Relaxed structures: R-3 Ba2BiSbO6(11-20) on F-43m InP(110)

1 cell of Ba2BiSbO6(11-20) on 2 of InP(110), with [1-10-1] along [001]; the film is strained by −1.7% and −3.0% in the plane and +2.1% along its normal. The learned potential PET-MAD placed the film on the substrate, for up to three pairs of terminations. DFT then relaxed up to 6 Å on each side of the interface, with the rest of the substrate held and the rest of the film rigid, and the same atoms of each slab alone.

The interface (12 Ba, 6 Bi, 22 In, 36 O, 22 P and 6 Sb atoms), relaxed in r2SCAN+rVV10:
104
Lattice="0 5.886 0 -8.3241 0 0 0 0 53.76" pbc="T T F"
P -6.245 4.235 6.616
P -2.083 4.235 6.616
In -4.165 5.468 7.277
In -0.003 5.468 7.277
In -6.24 2.93 8.837
In -2.079 2.93 8.837
P -8.322 1.466 8.937
P -4.16 1.466 8.937
P -6.242 4.383 10.971
P -2.08 4.383 10.971
In -8.322 5.865 11.031
In -4.16 5.865 11.031
P -4.162 1.472 13.077
P 0 1.472 13.077
In -6.243 2.943 13.077
In -2.081 2.943 13.077
In -4.162 0 15.158
In 0 0 15.158
P -6.243 4.415 15.158
P -2.081 4.415 15.158
P -4.162 1.472 17.239
P 0 1.472 17.239
In -6.243 2.943 17.239
In -2.081 2.943 17.239
In -4.162 0 19.32
In 0 0 19.32
P -6.243 4.415 19.32
P -2.081 4.415 19.32
P -4.162 1.472 21.401
P 0 1.472 21.401
In -6.243 2.943 21.401
In -2.081 2.943 21.401
In -4.158 5.853 23.442
In 0 0.018 23.495
P -6.255 4.414 23.484
P -2.066 4.411 23.493
P -4.162 1.489 25.471
P -8.321 1.494 25.592
In -2.087 2.95 25.591
In -6.23 2.958 25.578
In -3.988 0.007 27.481
P -6.199 4.467 27.648
In -0.097 5.796 27.568
P -2.088 4.212 27.78
O -3.278 1.293 29.033
O -6.276 3.55 28.967
O -0.226 0.588 29.603
Bi -2.278 0.028 30.396
Ba -0.207 3.022 30.405
Sb -6.316 0.043 30.548
Ba -4.321 2.952 30.608
O -4.435 5.631 31.181
O -6.667 1.503 31.847
O -6.923 4.573 31.867
O -1.98 1.534 32.043
O -1.983 4.311 32.347
O -4.178 2.813 33.299
Bi -6.431 2.934 33.615
Sb -2.234 2.87 33.613
Ba -0.217 5.863 33.631
Ba -4.264 5.819 33.697
O -0.299 2.801 34.02
O -2.442 1.395 34.924
O -2.502 4.171 35.135
O -6.133 4.557 35.209
O -6.186 1.448 35.42
O -0.007 5.836 36.36
Ba -4.332 2.899 36.736
Ba -0.138 2.883 36.706
Sb -6.397 5.836 36.721
Bi -2.235 5.835 36.721
O -4.463 5.841 37.078
O -6.604 4.338 38.022
O -6.664 1.228 38.232
O -1.971 1.614 38.307
O -2.024 4.391 38.517
O -4.169 2.893 39.457
Bi -6.397 2.892 39.818
Sb -2.235 2.893 39.818
Ba -4.3 5.827 39.803
Ba -0.17 5.842 39.833
O -0.301 2.898 40.175
O -2.442 1.395 41.119
O -2.502 4.171 41.33
O -6.133 4.557 41.404
O -6.186 1.448 41.614
O -8.303 5.85 42.591
Ba -8.312 2.876 42.906
Sb -6.366 5.845 42.943
Bi -2.224 5.773 42.891
Ba -4.404 2.885 42.952
O -4.419 5.852 43.224
O -2.101 3.803 44.186
O -6.557 1.431 44.341
O -6.538 4.434 44.284
O -2.129 0.946 45.126
O -4.166 2.562 45.708
Sb -2.208 2.767 45.833
Ba -4.33 5.513 45.976
O -0.273 2.606 46.075
Ba -0.102 5.488 46.108
Bi -6.382 2.454 46.276
O -2.314 4.21 47.062
O -6.342 0.634 47.169

The strained slab of R-3 Ba2BiSbO6(11-20) alone (12 Ba, 6 Bi, 36 O and 6 Sb atoms), relaxed in r2SCAN+rVV10:
60
Lattice="0 5.886 0 -8.3241 0 0 0 0 32" pbc="T T F"
O -2.262 2.243 7.125
O -6.314 4.58 7.2
Bi -2.233 0.42 8.005
Ba -0.186 3.278 8.192
O -0.025 0.243 8.283
Ba -4.287 3.255 8.299
Sb -6.403 0.106 8.454
O -4.444 0.292 8.567
O -6.468 1.935 9.118
O -2.083 1.458 9.926
O -2.101 4.342 9.999
O -6.494 4.939 10.093
O -4.205 2.917 11.061
Ba -4.206 0 11.316
Sb -2.257 2.922 11.332
Ba -0.303 0.014 11.354
Bi -6.386 3.001 11.393
O -0.315 2.926 11.653
O -2.426 1.429 12.653
O -2.486 4.205 12.864
O -6.118 4.591 12.939
O -6.17 1.482 13.149
O -8.315 5.87 14.089
Ba -0.122 2.917 14.435
Ba -4.317 2.933 14.465
Sb -6.381 5.87 14.45
Bi -2.219 5.869 14.45
O -4.447 5.875 14.807
O -6.588 4.372 15.751
O -6.648 1.262 15.962
O -1.956 1.648 16.036
O -2.008 4.425 16.246
O -4.153 2.928 17.186
Bi -6.381 2.926 17.547
Sb -2.219 2.927 17.548
Ba -4.284 5.861 17.532
Ba -0.155 5.877 17.562
O -0.285 2.932 17.904
O -2.426 1.429 18.848
O -2.486 4.205 19.059
O -6.118 4.591 19.133
O -6.17 1.482 19.343
O -8.288 5.884 20.32
Ba -8.296 2.91 20.635
Bi -2.208 5.807 20.62
Ba -4.388 2.919 20.681
Sb -6.35 5.879 20.673
O -4.403 0 20.954
O -2.086 3.837 21.915
O -6.523 4.468 22.014
O -6.541 1.465 22.071
O -2.113 0.98 22.856
O -4.15 2.596 23.438
Sb -2.192 2.801 23.562
Ba -4.314 5.547 23.705
O -0.258 2.64 23.804
Ba -0.087 5.522 23.837
Bi -6.366 2.488 24.006
O -2.299 4.244 24.792
O -6.326 0.668 24.898

The interface (12 Ba, 6 Bi, 22 In, 36 O, 22 P and 6 Sb atoms), relaxed in r2SCAN+rVV10:
104
Lattice="0 5.886 0 -8.3241 0 0 0 0 53.76" pbc="T T F"
P -6.245 4.235 6.646
P -2.083 4.235 6.646
In -4.165 5.468 7.307
In -0.003 5.468 7.307
In -6.24 2.93 8.867
In -2.079 2.93 8.867
P -8.322 1.466 8.966
P -4.16 1.466 8.966
P -6.242 4.383 11
P -2.08 4.383 11
In -8.322 5.865 11.06
In -4.16 5.865 11.06
P -4.162 1.472 13.106
P 0 1.472 13.106
In -6.243 2.943 13.106
In -2.081 2.943 13.106
In -4.162 0 15.187
In 0 0 15.187
P -6.243 4.415 15.187
P -2.081 4.415 15.187
P -4.162 1.472 17.268
P 0 1.472 17.268
In -6.243 2.943 17.268
In -2.081 2.943 17.268
In -4.162 0 19.349
In 0 0 19.349
P -6.243 4.415 19.349
P -2.081 4.415 19.349
P -4.162 1.472 21.43
P 0 1.472 21.43
In -6.243 2.943 21.43
In -2.081 2.943 21.43
In -4.162 0.019 23.528
P -6.226 4.41 23.522
P -2.094 4.413 23.514
In -8.32 5.849 23.47
P 0 1.485 25.497
P -4.16 1.49 25.63
In -6.251 2.946 25.618
In -2.068 2.952 25.604
In -8.145 0.016 27.516
In -4.26 5.782 27.604
P -2.031 4.47 27.665
P -6.256 4.207 27.807
O -2.117 3.559 28.988
O -7.418 1.288 29.068
O -4.356 0.511 29.667
Ba -4.365 2.974 30.41
Bi -6.461 5.861 30.439
Sb -2.164 0.022 30.554
Ba -0.179 2.917 30.638
O -0.275 5.574 31.203
O -2.487 1.488 31.865
O -2.78 4.561 31.867
O -6.2 1.375 32.206
O -6.092 4.144 32.211
O -0.021 2.825 33.329
Sb -6.398 2.857 33.628
Bi -2.275 2.88 33.637
Ba -4.394 5.803 33.642
Ba -0.116 5.817 33.717
O -4.467 2.729 34.044
O -6.607 4.372 34.939
O -6.668 1.596 35.15
O -1.975 1.21 35.224
O -2.027 4.32 35.434
O -4.172 5.817 36.375
Ba -4.304 2.884 36.721
Bi -6.4 5.818 36.736
Sb -2.239 5.817 36.736
Ba -0.174 2.868 36.751
O -0.304 5.812 37.093
O -2.445 1.429 38.036
O -2.505 4.539 38.247
O -6.137 4.154 38.321
O -6.189 1.377 38.532
O -0.01 2.874 39.472
Sb -6.401 2.874 39.833
Bi -2.238 2.875 39.833
Ba -4.336 5.811 39.848
Ba -0.141 5.827 39.818
O -4.466 2.869 40.19
O -6.607 4.372 41.134
O -6.668 1.596 41.344
O -1.975 1.21 41.419
O -2.027 4.32 41.629
O -4.146 0 42.598
Ba -0.235 2.836 42.932
Ba -4.154 2.869 42.904
Bi -6.393 5.786 42.904
Sb -2.213 5.807 42.961
O -0.266 5.775 43.236
O -2.329 1.501 44.243
O -6.283 3.769 44.15
O -2.444 4.513 44.407
O -6.32 0.917 45.127
O -0.011 2.55 45.705
Sb -6.38 2.749 45.806
O -4.444 2.559 46.021
Ba -0.186 5.496 45.985
Bi -2.225 2.473 46.231
Ba -4.291 5.486 46.15
O -2.192 0.652 47.133
O -6.471 4.172 47.057

The strained slab of R-3 Ba2BiSbO6(11-20) alone (12 Ba, 6 Bi, 36 O and 6 Sb atoms), relaxed in r2SCAN+rVV10:
60
Lattice="0 5.886 0 -8.3241 0 0 0 0 30.72" pbc="T T F"
O -6.429 2.187 6.536
O -2.166 4.568 6.588
Bi -6.401 0.363 7.419
Ba -4.333 3.237 7.523
O -4.189 0.244 7.687
Ba -0.12 3.231 7.668
Sb -2.246 0.082 7.856
O -0.288 0.252 7.955
O -2.292 1.918 8.506
O -6.207 4.22 9.247
O -6.312 1.342 9.398
O -2.337 4.929 9.502
O -0.047 2.941 10.426
Ba -0.064 0.001 10.712
Sb -6.421 2.916 10.688
Ba -4.476 5.861 10.738
Bi -2.232 2.941 10.755
O -4.485 2.834 11.027
O -6.597 4.399 12.015
O -6.657 1.623 12.226
O -1.965 1.237 12.3
O -2.017 4.346 12.51
O -4.162 5.843 13.45
Ba -4.293 2.91 13.797
Ba -0.163 2.894 13.826
Bi -6.39 5.845 13.812
Sb -2.228 5.844 13.812
O -0.294 5.839 14.168
O -2.435 1.456 15.112
O -2.495 4.566 15.323
O -6.127 4.18 15.397
O -6.179 1.403 15.607
O 0 2.9 16.547
Sb -6.39 2.901 16.909
Bi -2.228 2.902 16.909
Ba -4.325 5.837 16.924
Ba -0.131 5.853 16.894
O -4.456 2.896 17.265
O -6.597 4.399 18.209
O -6.657 1.623 18.42
O -1.965 1.237 18.494
O -2.017 4.346 18.705
O -4.136 0.027 19.674
Ba -4.143 2.895 19.979
Ba -0.225 2.862 20.008
Bi -6.382 5.813 19.98
Sb -2.203 5.834 20.037
O -0.255 5.801 20.312
O -6.273 3.796 21.226
O -2.319 1.528 21.319
O -2.434 4.539 21.483
O -6.31 0.943 22.203
O -0.001 2.577 22.78
Sb -6.369 2.776 22.882
O -4.434 2.586 23.097
Ba -0.176 5.523 23.061
Ba -4.28 5.513 23.226
Bi -2.215 2.499 23.307
O -6.46 4.199 24.133
O -2.181 0.678 24.208
